Relaxed structures from a DFT study of the reaction Si-O + NH3 → Si-NH2 + H-O of one molecule with one Si-O bond in amorphous Si4O5N2

They can include metastable forms, forms that only their symmetry keeps from distorting, and reference structures, such as a clean host or a free molecule. Many lattices were held, and may come from another functional. Learned potentials proposed many of the starting structures, and made any amorphous part.

A cell of the film with the gas or its products, at a minimum along the reaction's path (3 H, 21 N, 50 O and 40 Si atoms), relaxed in r2SCAN+rVV10:
114
Lattice="11.5754 -0.0399 0.2041 -0.0436 11.2367 -0.0769 0.205 -0.0752 11.602" pbc="T T T"
N 1.17 5.204 0.241
Si 11.511 6.356 0.23
O 3.226 8.836 0.233
O 4.856 6.093 0.318
O 0.695 7.824 0.343
O 8.986 8.075 0.409
O 8.977 1.332 0.513
Si 10.434 0.624 0.668
O 6.341 1.069 0.978
Si 2.011 8.373 1.18
O 6.107 8.848 1.354
N 10.325 6.042 1.507
Si 2.46 0.168 1.725
Si 4.193 6.085 1.804
Si 1.855 5.456 1.864
N 2.685 6.959 1.903
Si 9.49 7.553 1.861
O 11.15 3.214 1.992
N 1.522 9.881 1.951
O 3.998 11.186 1.967
N 3.3 4.545 2.145
N 11.02 0.448 2.284
Si 5.349 0.894 2.257
N 1.953 1.723 2.411
O 10.531 8.754 2.378
Si 0.225 1.964 2.641
Si 10.741 4.719 2.576
O 4.711 2.322 2.703
O 5.386 6.68 2.738
Si 6.436 7.942 2.66
Si 11.484 10.054 2.695
Si 3.227 2.962 2.925
N 8.123 7.403 2.871
N 0.649 5.369 3.08
O 6.216 0.198 3.411
O 9.685 4.37 3.784
H 2.938 8.094 3.86
N 3.591 8.855 4.031
O 0.035 10.2 4.11
N 6.565 8.822 4.154
H 3.006 9.61 4.391
N 11.468 2.414 4.484
Si 8.101 8.094 4.46
N 2.79 3.144 4.582
O 9.16 9.289 4.592
Si 6.28 10.431 4.592
Si 0.578 5.891 4.713
O 8.715 2.046 4.777
H 4.127 8.553 4.843
Si 9.906 3.151 4.855
Si 1.171 3.064 5.238
O 10.657 6.542 5.276
Si 10.383 10.015 5.333
N 1.385 7.176 5.504
O 7.444 11.087 5.529
O 5.028 10.533 5.607
O 0.744 4.584 5.65
O 8.148 7.065 5.702
O 10.047 0.196 6.016
Si 8.602 0.926 5.974
O 4.615 1.802 6.125
Si 3.364 2.805 6.181
O 9.871 3.645 6.41
Si 11.361 7.547 6.376
O 10.768 9.023 6.523
N 1.749 2.355 6.697
Si 4.876 0.39 6.846
Si 1.908 7.294 7.136
O 3.83 3.966 7.216
O 2.627 8.731 7.16
Si 8.03 6.743 7.274
N 8.477 1.624 7.53
O 7.228 5.362 7.532
O 3.502 11.168 7.543
Si 9.604 2.903 7.849
O 2.852 6.214 7.795
N 0.308 7.324 7.794
O 6.066 0.478 7.936
O 7.153 7.95 7.869
O 9.43 6.657 8.087
Si 3.467 9.668 8.118
Si 1.075 2.521 8.267
O 4.985 9.145 8.292
O 11.023 2.405 8.417
O 6.375 3.022 8.419
Si 3.038 4.739 8.399
Si 7.086 1.565 8.532
Si 7.262 4.325 8.781
O 8.831 3.858 8.927
Si 5.931 8.009 8.899
N 1.591 3.996 9.007
Si 10.584 7.273 9.093
O 1.66 1.301 9.193
O 5.076 6.677 9.157
O 9.902 8.667 9.646
O 2.825 9.708 9.572
N 3.717 4.736 9.989
O 7.437 1.343 10.095
O 6.615 4.91 10.147
Si 5.131 5.58 10.369
O 11.013 6.357 10.377
O 6.556 8.192 10.378
Si 2.216 4.174 10.65
Si 1.736 1.335 10.81
Si 3.557 10.1 10.949
O 5.179 10.316 10.967
Si 9.366 9.296 11.055
N 7.907 10.228 11.242
O 2.412 2.722 11.312
Si 7.768 0.688 11.536
O 11.751 1.371 11.459
Si 6.437 9.374 11.452
N 2.664 0.158 11.597
O 10.537 10.29 11.57

A cell of the film with the gas or its products, at a minimum along the reaction's path (3 H, 21 N, 50 O and 40 Si atoms), relaxed in r2SCAN+rVV10:
114
Lattice="11.5754 -0.0399 0.2041 -0.0436 11.2367 -0.0769 0.205 -0.0752 11.602" pbc="T T T"
N 1.143 5.163 0.214
Si 11.476 6.31 0.197
O 3.138 8.769 0.161
O 4.82 5.976 0.29
O 0.647 7.773 0.351
O 8.936 8.023 0.393
O 8.914 1.262 0.514
Si 10.377 0.569 0.659
O 6.237 1.097 0.776
Si 1.975 8.306 1.17
O 6.018 8.736 1.274
N 10.288 5.99 1.465
Si 2.419 0.105 1.701
Si 1.837 5.405 1.84
Si 4.168 5.991 1.776
Si 9.453 7.497 1.838
N 2.685 6.905 1.887
O 3.966 11.099 1.913
O 11.144 3.167 1.968
N 1.503 9.81 1.981
Si 5.354 0.807 2.108
N 3.269 4.466 2.132
N 11.01 0.4 2.26
N 1.942 1.656 2.402
O 10.482 8.699 2.375
Si 10.734 4.683 2.534
Si 0.215 1.917 2.623
Si 6.401 7.845 2.563
O 4.703 2.201 2.67
O 5.37 6.576 2.692
Si 11.444 9.998 2.687
N 8.075 7.337 2.836
Si 3.231 2.877 2.91
N 0.629 5.345 3.044
O 6.318 -0.005 3.093
O 9.695 4.368 3.752
N 6.413 8.749 4.031
H 3.997 0.407 4.323
O 11.486 10.11 4.309
Si 7.956 8.056 4.408
Si 6.082 10.382 4.442
N 11.483 2.386 4.465
O 8.955 9.304 4.543
N 2.842 3.003 4.582
O 8.71 2.099 4.66
Si 0.565 5.853 4.683
Si 9.928 3.151 4.815
N 4.385 10.915 4.805
H 3.743 10.121 4.866
Si 1.211 3.002 5.222
O 10.624 6.463 5.255
Si 10.216 9.969 5.277
O 7.173 0.125 5.381
N 1.338 7.166 5.466
O 0.82 4.545 5.601
O 8.059 7.058 5.677
Si 8.44 0.988 5.826
O 9.819 0.139 5.925
Si 3.407 2.691 6.211
O 5.619 9.822 6.231
O 4.697 1.744 6.259
Si 11.302 7.52 6.322
O 9.892 3.635 6.369
O 10.602 8.954 6.451
Si 4.939 0.162 6.701
N 1.752 2.278 6.685
H 6.282 9.441 6.83
Si 1.842 7.234 7.111
O 2.597 8.647 7.141
O 3.788 3.937 7.185
Si 7.951 6.715 7.248
N 8.379 1.656 7.397
O 3.526 11.019 7.404
O 7.178 5.327 7.533
N 0.232 7.308 7.744
Si 9.567 2.856 7.778
O 2.757 6.156 7.817
O 7.016 7.92 7.815
O 6.032 0.392 7.941
O 9.337 6.658 8.08
Si 3.396 9.599 8.116
Si 1.031 2.444 8.234
O 10.978 2.312 8.345
O 6.321 2.982 8.415
Si 2.984 4.668 8.379
Si 7.03 1.52 8.455
O 4.842 9.009 8.507
Si 7.24 4.261 8.764
O 8.817 3.815 8.871
Si 5.856 7.874 8.936
N 1.532 3.922 8.985
O 5.069 6.505 9.13
Si 10.524 7.249 9.062
O 1.616 1.229 9.168
O 2.677 9.76 9.528
O 9.851 8.639 9.629
O 7.522 1.285 9.983
N 3.673 4.621 9.968
O 6.613 4.803 10.161
O 10.986 6.336 10.34
Si 5.106 5.427 10.356
O 6.545 8.078 10.372
Si 2.16 4.098 10.626
Si 1.664 1.268 10.785
Si 3.475 10.048 10.9
O 5.106 10.234 10.932
Si 9.306 9.247 11.042
N 7.839 10.172 11.201
O 2.324 2.653 11.309
Si 7.732 0.646 11.445
O 11.674 1.306 11.411
Si 6.377 9.305 11.396
N 2.594 0.1 11.587
O 10.475 10.227 11.582

A cell of the film with the gas or its products, at a minimum along the reaction's path (3 H, 21 N, 50 O and 40 Si atoms), relaxed in r2SCAN+rVV10:
114
Lattice="11.5754 -0.0399 0.2041 -0.0436 11.2367 -0.0769 0.205 -0.0752 11.602" pbc="T T T"
N 1.081 5.106 0.274
O 4.707 6.007 0.347
Si 11.411 6.248 0.257
O 3.122 8.728 0.303
O 0.584 7.719 0.396
O 8.895 7.981 0.442
O 8.877 1.236 0.466
Si 10.345 0.538 0.606
O 6.271 0.881 1.096
Si 1.899 8.265 1.239
O 6.036 8.756 1.399
N 10.22 5.941 1.535
Si 2.31 0.072 1.736
Si 4.079 5.992 1.847
Si 1.748 5.368 1.907
Si 9.396 7.452 1.893
O 11.024 3.125 2.001
N 2.579 6.873 1.982
N 1.417 9.771 2.009
O 3.844 11.05 1.962
H 8.062 10.301 2.137
N 10.985 0.365 2.206
N 3.188 4.455 2.184
Si 5.175 0.764 2.308
N 1.841 1.64 2.42
O 10.405 8.675 2.417
Si 0.12 1.882 2.639
Si 10.624 4.621 2.613
O 4.572 2.225 2.67
Si 6.37 7.822 2.69
Si 11.376 9.965 2.698
O 5.29 6.588 2.754
H 7.825 0.519 2.9
Si 3.103 2.869 2.945
N 8.042 7.292 2.915
H 9.249 11.14 2.882
N 8.271 10.878 2.951
N 0.533 5.265 3.108
O 5.842 0.1 3.589
O 9.573 4.266 3.83
N 6.451 8.677 4.194
O 11.39 10.167 4.297
N 11.337 2.298 4.489
Si 7.973 7.909 4.543
N 2.661 3.036 4.604
Si 0.479 5.803 4.738
Si 6.155 10.276 4.671
O 8.58 1.938 4.829
Si 9.782 3.037 4.899
O 9.075 8.999 4.897
Si 1.036 2.963 5.251
O 10.592 6.536 5.297
Si 10.276 9.915 5.415
N 1.355 7.046 5.514
O 7.262 10.989 5.63
O 0.583 4.476 5.659
O 7.951 6.789 5.71
O 4.901 10.255 5.705
Si 8.441 0.815 6.033
O 9.876 0.078 6.094
O 4.428 1.56 6.065
Si 3.225 2.615 6.19
Si 11.364 7.506 6.388
O 9.749 3.509 6.463
O 10.937 9.034 6.574
N 1.592 2.232 6.703
Si 4.721 0.192 6.862
Si 1.863 7.099 7.153
O 2.607 8.511 7.227
O 3.746 3.697 7.285
Si 7.921 6.575 7.306
N 8.318 1.516 7.589
O 7.112 5.216 7.623
O 3.355 10.996 7.586
O 2.793 5.976 7.748
N 0.247 7.171 7.806
Si 9.47 2.772 7.907
O 7.065 7.805 7.9
O 5.886 0.384 7.97
O 9.343 6.526 8.088
Si 3.381 9.502 8.173
Si 0.947 2.391 8.285
Si 2.956 4.535 8.424
O 4.92 9.049 8.382
O 10.894 2.267 8.464
O 6.23 2.916 8.504
Si 6.914 1.448 8.578
Si 7.147 4.193 8.873
Si 5.849 7.878 8.938
O 8.715 3.722 9.005
N 1.482 3.856 9.039
Si 10.507 7.13 9.089
O 1.583 1.175 9.185
O 4.968 6.56 9.194
O 2.723 9.54 9.623
O 9.813 8.523 9.651
N 3.617 4.596 10.018
O 7.236 1.214 10.151
O 6.503 4.798 10.232
Si 5.011 5.466 10.409
O 10.927 6.239 10.398
O 6.471 8.051 10.424
Si 2.108 4.057 10.681
Si 1.637 1.224 10.799
Si 9.274 9.175 11.048
Si 3.446 9.973 10.991
O 5.072 10.19 11.014
N 7.809 10.104 11.249
O 2.308 2.6 11.338
O 11.636 1.301 11.39
Si 6.339 9.25 11.476
O 10.439 10.19 11.541
N 2.523 0.031 11.608
Si 7.649 0.56 11.565

A cell of the film with the gas or its products, at a minimum along the reaction's path (3 H, 21 N, 50 O and 40 Si atoms), relaxed in r2SCAN+rVV10:
114
Lattice="11.5754 -0.0399 0.2041 -0.0436 11.2367 -0.0769 0.205 -0.0752 11.602" pbc="T T T"
N 1.089 5.131 0.297
Si 11.424 6.274 0.281
O 3.138 8.76 0.328
O 8.886 1.299 0.419
O 4.725 6.016 0.355
O 0.604 7.745 0.406
O 8.894 8.023 0.474
Si 10.304 0.531 0.699
O 6.283 0.909 1.082
Si 1.91 8.295 1.259
O 6.058 8.812 1.397
N 10.23 5.964 1.553
Si 2.336 0.096 1.767
Si 1.76 5.391 1.927
Si 4.089 6.014 1.851
Si 9.418 7.483 1.911
O 11.05 3.145 2.025
N 2.592 6.896 1.994
N 1.437 9.799 2.037
O 3.875 11.084 2.005
N 3.203 4.479 2.204
H 7.463 10.4 2.236
N 10.992 0.384 2.286
Si 5.213 0.805 2.312
N 1.868 1.665 2.449
N 8.4 10.751 2.397
O 10.467 8.658 2.458
Si 10.638 4.639 2.624
Si 0.142 1.898 2.663
O 4.603 2.256 2.702
O 5.302 6.627 2.75
Si 6.38 7.857 2.676
Si 11.394 9.99 2.744
H 8.324 0.437 2.893
N 8.049 7.328 2.926
Si 3.125 2.893 2.969
N 0.544 5.289 3.128
H 8.772 10.164 3.137
O 5.946 0.134 3.566
O 9.579 4.277 3.831
N 6.453 8.731 4.179
O 11.456 10.126 4.361
N 11.361 2.325 4.513
Si 7.976 7.964 4.539
N 2.681 3.064 4.629
Si 6.124 10.313 4.684
O 8.608 1.933 4.816
Si 0.48 5.819 4.756
O 9.062 9.122 4.767
Si 9.8 3.049 4.897
Si 1.055 2.986 5.277
O 10.569 6.502 5.323
Si 10.29 9.925 5.431
N 1.316 7.088 5.538
O 7.307 10.99 5.577
O 0.614 4.502 5.687
O 4.879 10.322 5.706
O 7.991 6.908 5.752
Si 8.464 0.83 6.036
O 9.903 0.095 6.099
O 4.45 1.619 6.117
Si 3.238 2.668 6.22
Si 11.31 7.478 6.426
O 9.747 3.529 6.457
O 10.773 8.973 6.613
N 1.613 2.259 6.733
Si 4.719 0.239 6.895
Si 1.839 7.153 7.172
O 2.561 8.58 7.234
O 3.741 3.774 7.295
Si 7.927 6.63 7.339
N 8.332 1.528 7.587
O 7.113 5.264 7.609
O 3.363 11.04 7.628
O 2.777 6.043 7.782
N 0.234 7.192 7.838
Si 9.476 2.796 7.903
O 7.067 7.852 7.938
O 5.923 0.384 7.962
O 9.342 6.548 8.125
Si 3.363 9.536 8.197
Si 0.95 2.418 8.311
O 6.236 2.939 8.448
Si 2.941 4.592 8.443
O 4.895 9.053 8.377
O 10.898 2.3 8.466
Si 6.925 1.475 8.574
Si 7.14 4.219 8.846
O 8.707 3.749 8.985
Si 5.831 7.896 8.954
N 1.477 3.889 9.056
Si 10.502 7.158 9.131
O 1.547 1.2 9.231
O 4.973 6.561 9.187
O 2.715 9.563 9.65
O 9.814 8.547 9.683
N 3.609 4.625 10.034
O 7.221 1.275 10.15
O 6.497 4.796 10.217
Si 5.014 5.478 10.413
O 10.928 6.259 10.429
O 6.427 8.057 10.451
Si 2.105 4.078 10.7
Si 1.609 1.241 10.85
Si 3.448 10.004 11.012
O 5.071 10.229 11.01
Si 9.276 9.216 11.076
N 7.801 10.141 11.172
O 2.294 2.624 11.358
Si 7.666 0.595 11.548
O 11.63 1.291 11.489
Si 6.345 9.295 11.46
N 2.541 0.064 11.639
O 10.452 10.21 11.566

A cell of the film after the reaction (3 H, 21 N, 50 O and 40 Si atoms), relaxed in r2SCAN+rVV10:
114
Lattice="11.5754 -0.0399 0.2041 -0.0436 11.2367 -0.0769 0.205 -0.0752 11.602" pbc="T T T"
N 2.568 0.174 0.112
O 3.14 8.714 0.19
N 1.12 5.12 0.265
O 4.784 5.958 0.342
Si 11.45 6.239 0.254
O 8.958 1.178 0.441
O 0.618 7.72 0.378
O 8.938 7.906 0.457
Si 10.398 0.456 0.676
O 6.329 1.063 0.97
Si 1.95 8.286 1.188
O 6.091 8.512 1.376
N 10.278 5.891 1.53
Si 2.526 0.078 1.849
Si 4.097 5.938 1.821
Si 1.762 5.42 1.898
N 2.638 6.904 1.94
Si 9.469 7.391 1.899
O 11.072 3.079 2.028
N 1.505 9.791 1.984
O 4.436 2.329 2.185
N 3.153 4.491 2.189
H 6.613 10.067 2.23
N 10.905 0.295 2.327
O 4.043 11.133 2.277
Si 5.42 0.994 2.388
N 1.835 1.594 2.442
O 10.48 8.616 2.407
Si 10.681 4.582 2.618
Si 0.129 1.811 2.669
Si 6.428 7.605 2.703
Si 11.447 9.921 2.717
Si 3.081 2.868 2.846
O 5.332 6.404 2.779
N 8.113 7.156 2.915
N 6.539 10.812 2.919
H 7.476 0.078 3.013
N 0.57 5.279 3.111
O 6.117 1.664 3.762
O 9.633 4.241 3.838
H 5.864 2.571 3.956
N 6.475 8.462 4.237
O 11.536 9.965 4.338
N 11.409 2.274 4.516
Si 8.057 7.795 4.525
Si 6.314 10.125 4.539
N 2.75 2.989 4.565
O 9.076 9.031 4.66
O 8.692 1.895 4.787
Si 0.544 5.771 4.751
Si 9.864 3.015 4.901
Si 1.131 2.918 5.247
O 10.621 6.418 5.313
Si 10.309 9.813 5.349
O 4.96 10.469 5.331
O 7.414 10.892 5.458
N 1.35 7.048 5.561
O 0.708 4.443 5.658
O 8.113 6.741 5.735
O 9.978 0.009 5.99
Si 8.548 0.755 5.952
O 4.581 1.712 6.128
Si 3.312 2.683 6.183
Si 11.323 7.41 6.419
O 9.82 3.483 6.466
O 10.71 8.876 6.577
Si 4.839 0.234 6.676
N 1.706 2.221 6.718
O 3.768 3.841 7.23
Si 1.841 7.142 7.206
Si 7.959 6.493 7.319
O 2.522 8.582 7.302
O 3.478 10.972 7.359
N 8.423 1.431 7.513
O 7.157 5.12 7.597
O 6.031 0.26 7.78
N 0.225 7.153 7.837
O 7.062 7.731 7.82
Si 9.557 2.696 7.885
O 2.795 6.071 7.859
Si 3.442 9.564 8.121
O 9.336 6.457 8.166
Si 1.044 2.362 8.307
O 4.941 8.989 8.314
O 10.987 2.201 8.447
Si 2.977 4.586 8.431
Si 7.016 1.32 8.489
O 6.302 2.78 8.47
Si 7.19 4.08 8.843
Si 5.886 7.84 8.899
O 8.762 3.614 8.983
N 1.524 3.855 9.042
Si 10.496 7.111 9.129
O 5.037 6.519 9.209
O 1.689 1.183 9.259
O 2.866 9.805 9.582
O 9.813 8.508 9.681
O 7.374 1.012 10.032
N 3.658 4.578 10.017
O 6.538 4.693 10.193
O 6.581 8.049 10.346
Si 5.072 5.407 10.405
O 10.937 6.215 10.416
Si 2.149 4.057 10.689
Si 1.765 1.205 10.889
Si 3.573 10.022 11
Si 9.325 9.133 11.112
O 5.199 10.134 11.087
O 0.195 1.201 11.306
O 2.334 2.631 11.396
N 7.873 10.054 11.395
Si 7.705 0.539 11.546
Si 6.432 9.149 11.496
O 10.517 10.113 11.595

A cell of the film with the gas or its products, at a minimum along the reaction's path (3 H, 21 N, 50 O and 40 Si atoms), relaxed in r2SCAN+rVV10:
114
Lattice="11.6314 -0.2561 0.1706 -0.2457 10.8403 -0.216 0.1691 -0.2202 11.2723" pbc="T T T"
Si 8.31 3.367 0.137
O 3.45 6.279 0.139
O 6.835 9.866 0.133
N 11.203 9.11 0.461
N 8.302 8.1 0.78
O 2.028 8.268 0.82
O 10.876 0.828 0.925
O 5.321 1.066 0.87
O 7.923 4.76 0.927
O 5.407 4.992 1.022
N 2.677 1.911 1.262
O 9.023 2.472 1.278
Si 2.981 7.122 1.45
Si 9.821 8.536 1.377
Si 0.624 8.734 1.498
Si 7.588 9.518 1.535
O 0.164 3.143 1.81
Si 4.147 1.397 1.946
Si 10.435 1.963 1.953
Si 6.721 5.063 1.955
N 10.874 7.489 2.249
N 9.089 9.833 2.332
Si 1.61 2.653 2.422
O 4.237 7.579 2.407
O 1.997 6.356 2.456
O 6.679 6.521 2.636
O 6.453 9.785 2.652
N 1.098 9.627 2.844
O 4.561 2.665 2.856
O 3.819 0.156 2.977
O 6.801 3.968 3.127
O 2.1 3.953 3.273
Si 5.341 6.987 3.44
N 1.462 1.438 3.618
N 10.234 1.463 3.568
Si 1.471 5.381 3.616
Si 2.382 -0.023 3.722
O 6.666 1.455 3.664
O 11.469 5.217 3.725
Si 10.712 6.667 3.725
Si 5.863 2.833 3.774
Si 9.641 -0.138 3.97
Si 6.762 -0.074 4.139
O 4.713 5.686 4.232
O 9.171 6.433 4.226
Si 0.368 9.483 4.416
Si 11.601 1.19 4.622
O 5.93 7.96 4.579
N -0.044 7.878 4.717
N 10.774 10.4 4.756
O 5.278 10.415 4.888
N 8.246 -0.194 4.982
O 1.843 5.939 5.12
N 1.843 10.164 5.145
N 5.443 3.277 5.376
Si 5.421 5.019 5.544
O 6.914 5.644 5.574
Si 8.499 5.858 5.593
O 0.167 2.409 5.729
Si 5.333 8.987 5.654
O 9.14 4.41 5.896
Si 0.895 7.03 5.871
O 3.85 8.528 5.964
O 9.146 1.938 6.412
Si 8.245 0.617 6.495
Si 2.557 9.348 6.484
O 6.784 1.274 6.71
Si 5.459 2.187 6.721
O 4.672 5.452 6.915
O 8.856 6.831 6.851
O 1.576 8.111 6.854
O 11.411 6.093 6.976
O 6.187 9.119 6.994
O 4.277 1.117 7.065
Si 9.108 3.385 7.128
Si 11.607 2.046 7.5
Si 10.236 6.962 7.695
O 11.214 0.482 7.809
N 8.625 -0.313 7.893
O 10.432 8.566 7.915
O 2.979 10.029 7.922
N 10.539 3.307 8.018
O 1.374 2.695 8.054
N 5.386 3.147 8.099
O 7.922 3.831 8.188
Si 9.994 10.151 8.201
Si 4.549 4.63 8.312
Si 6.908 9.807 8.286
Si 4.301 0.35 8.539
O 3.001 4.655 8.711
O 10.177 5.972 9.018
N 5.947 0.02 9.181
Si 6.618 3.579 9.177
Si 1.736 3.794 9.198
H 7.47 6.132 9.215
O 7.401 8.601 9.209
Si 10.62 4.407 9.32
O 0.528 4.791 9.58
N 5.612 5.003 9.621
O 10.215 10.304 9.793
H 8.938 6.496 9.852
N 4.017 1.245 9.992
N 7.941 6.425 10.068
O 9.623 3.767 10.434
O 1.447 0.345 10.501
Si 5.732 1.12 10.543
N 7.036 2.498 10.491
O 1.986 2.977 10.539
Si 7.295 8.029 10.749
H 7.911 5.695 10.784
Si 2.558 1.505 10.86
Si 5.188 5.806 11.081
Si 11.608 -0.454 11.156
O 5.86 7.283 11.152

A cell of the film with the gas or its products, at a minimum along the reaction's path (3 H, 21 N, 50 O and 40 Si atoms), relaxed in r2SCAN+rVV10:
114
Lattice="11.6314 -0.2561 0.1706 -0.2457 10.8403 -0.216 0.1691 -0.2202 11.2723" pbc="T T T"
O 5.907 7.338 0.007
O 7.07 9.859 0.023
O 3.556 6.261 0.143
Si 8.348 3.354 0.181
N 11.202 9.054 0.51
O 5.298 1.054 0.83
O 2.025 8.16 0.833
O 7.988 4.789 0.889
N 8.293 8.003 0.924
O 10.858 0.802 0.982
O 5.453 4.88 1.045
N 2.693 1.952 1.302
O 8.998 2.457 1.368
Si 9.836 8.453 1.444
Si 3.019 7.051 1.462
Si 0.638 8.66 1.52
Si 7.671 9.507 1.539
O 0.155 3.119 1.879
Si 6.796 5.047 1.94
Si 4.158 1.388 1.952
Si 10.422 1.939 2.016
N 10.908 7.41 2.285
O 4.263 7.559 2.407
N 9.14 9.799 2.367
Si 1.607 2.635 2.477
O 2.082 6.255 2.493
O 6.477 9.876 2.556
O 6.694 6.484 2.654
O 3.806 0.119 2.936
O 4.638 2.607 2.889
N 1.122 9.553 2.861
O 6.877 3.964 3.128
O 2.116 3.889 3.384
Si 5.361 6.956 3.438
N 1.454 1.376 3.617
N 10.231 1.423 3.631
Si 2.386 -0.069 3.714
O 6.801 1.482 3.701
Si 1.52 5.343 3.692
Si 5.949 2.831 3.782
O 11.521 5.164 3.774
Si 10.748 6.6 3.767
Si 9.655 -0.189 4.014
Si 6.798 -0.064 4.111
O 9.203 6.343 4.236
O 4.726 5.682 4.264
Si 0.383 9.425 4.433
O 5.929 7.985 4.542
Si 11.614 1.121 4.653
N -0.029 7.827 4.756
N 10.787 10.334 4.779
O 5.244 10.446 4.781
N 7.998 10.551 4.797
N 1.844 10.147 5.148
O 1.855 5.926 5.197
N 5.508 3.275 5.383
Si 5.449 5.008 5.564
O 6.937 5.637 5.59
Si 8.534 5.781 5.607
Si 5.29 9.033 5.564
O 0.215 2.295 5.782
O 9.15 4.314 5.899
Si 0.887 7.011 5.951
O 3.841 8.545 5.958
Si 8.23 0.507 6.541
O 9.147 1.817 6.47
Si 2.546 9.358 6.498
O 6.771 1.194 6.7
Si 5.499 2.189 6.724
O 8.876 6.771 6.845
O 4.69 5.427 6.942
O 1.592 8.115 6.898
O 6.144 9.227 6.902
O 4.233 1.21 7.042
Si 9.161 3.292 7.137
O 11.421 6.093 7.079
Si 11.638 1.915 7.548
O 11.175 0.368 7.846
Si 10.182 6.883 7.815
N 8.308 10.404 7.789
O 2.97 10.093 7.912
N 10.582 3.18 8.026
O 10.45 8.499 7.953
O 1.408 2.563 8.11
N 5.479 3.138 8.114
O 8.011 3.782 8.208
Si 4.605 4.591 8.339
Si 6.704 9.9 8.267
Si 9.97 10.045 8.283
Si 4.219 0.478 8.53
H 6.076 7.817 8.735
O 3.07 4.522 8.775
H 7.904 6.801 8.888
O 10.073 5.746 9.007
N 5.877 0.208 9.137
Si 6.709 3.607 9.186
Si 1.747 3.72 9.216
Si 10.643 4.272 9.33
O 6.369 8.582 9.256
O 0.565 4.772 9.499
N 5.708 5.035 9.603
N 8.371 7.306 9.637
O 10.204 10.25 9.863
N 3.945 1.355 9.996
H 8.987 6.654 10.104
Si 5.684 1.248 10.529
N 7.045 2.527 10.521
O 9.734 3.57 10.48
O 1.443 0.302 10.59
O 1.847 2.955 10.611
Si 7.376 8.005 10.812
Si 2.504 1.518 10.92
Si 11.349 10.343 11.014
Si 5.293 5.722 11.119

A cell of the film after the reaction (3 H, 21 N, 50 O and 40 Si atoms), relaxed in r2SCAN+rVV10:
114
Lattice="11.6314 -0.2561 0.1706 -0.2457 10.8403 -0.216 0.1691 -0.2202 11.2723" pbc="T T T"
O 7.012 9.769 -0.033
Si 8.336 3.349 0.175
O 3.493 6.198 0.207
N 11.193 9.027 0.461
O 2.025 8.192 0.835
O 5.321 1.053 0.864
N 8.283 7.992 0.899
O 11.019 0.77 1.013
O 5.538 4.99 0.996
O 8.076 4.686 1.075
O 9.044 2.329 1.221
N 2.685 1.935 1.274
Si 9.82 8.469 1.413
Si 2.995 7.068 1.482
Si 0.626 8.676 1.51
Si 7.627 9.508 1.472
O 0.153 3.158 1.836
Si 4.152 1.399 1.95
Si 10.456 1.928 1.956
Si 6.813 5.073 1.975
N 10.88 7.449 2.295
N 9.11 9.831 2.299
Si 1.602 2.657 2.437
O 4.245 7.563 2.429
O 2.011 6.336 2.521
O 6.464 9.877 2.534
O 6.707 6.524 2.672
N 1.101 9.601 2.84
O 4.583 2.651 2.872
O 3.809 0.146 2.958
O 6.795 4.015 3.19
O 2.089 3.935 3.327
Si 5.357 6.975 3.45
N 1.45 1.421 3.609
N 10.224 1.455 3.577
Si 2.375 -0.034 3.709
O 6.725 1.495 3.666
Si 1.465 5.366 3.676
Si 5.882 2.848 3.791
O 11.46 5.2 3.787
Si 10.71 6.652 3.782
Si 9.645 -0.155 3.949
Si 6.78 -0.051 4.079
O 4.717 5.696 4.264
O 9.17 6.465 4.316
Si 0.37 9.47 4.414
Si 11.593 1.17 4.618
O 5.937 7.993 4.56
N -0.033 7.874 4.746
N 10.768 10.378 4.744
O 5.27 10.447 4.803
N 8.244 -0.222 4.965
N 1.835 10.167 5.142
O 1.822 5.923 5.187
N 5.457 3.272 5.398
Si 5.41 5.014 5.573
O 6.892 5.671 5.647
Si 5.313 9.039 5.595
O 0.159 2.377 5.733
Si 8.479 5.873 5.663
O 9.137 4.429 5.938
Si 0.88 7.034 5.919
O 3.849 8.567 5.957
O 9.125 1.935 6.404
Si 8.248 0.599 6.478
Si 2.546 9.364 6.49
O 6.777 1.225 6.72
Si 5.478 2.187 6.741
O 4.622 5.419 6.928
O 1.58 8.122 6.883
O 6.173 9.204 6.94
O 11.375 6.124 7.016
O 8.795 6.836 6.961
O 4.279 1.127 7.072
Si 9.109 3.374 7.146
Si 11.602 2.012 7.502
O 11.199 0.446 7.806
Si 10.205 6.933 7.802
N 8.614 -0.32 7.923
O 2.964 10.052 7.929
N 10.54 3.268 8.025
O 10.379 8.546 8.014
O 1.372 2.64 8.052
N 5.421 3.138 8.122
O 7.94 3.835 8.208
Si 6.84 9.903 8.244
Si 4.53 4.595 8.33
Si 9.991 10.148 8.257
H 7.469 7.791 8.408
Si 4.268 0.383 8.552
O 2.988 4.576 8.74
O 10.146 5.906 9.064
O 7.216 8.471 9.066
N 5.919 0.048 9.211
Si 6.634 3.641 9.209
Si 1.71 3.737 9.209
H 7.858 6.049 9.181
Si 10.615 4.364 9.339
O 0.53 4.769 9.566
N 5.578 5.017 9.611
O 10.225 10.339 9.843
N 4 1.286 9.999
N 7.924 6.336 10.147
O 1.495 0.247 10.533
N 7.027 2.533 10.518
O 9.656 3.688 10.453
H 8.825 6.079 10.51
Si 5.72 1.191 10.552
O 1.872 2.902 10.552
Si 7.344 7.824 10.804
Si 2.537 1.476 10.885
Si 11.396 10.326 10.981
Si 5.243 5.804 11.09
O 5.803 7.334 11.17
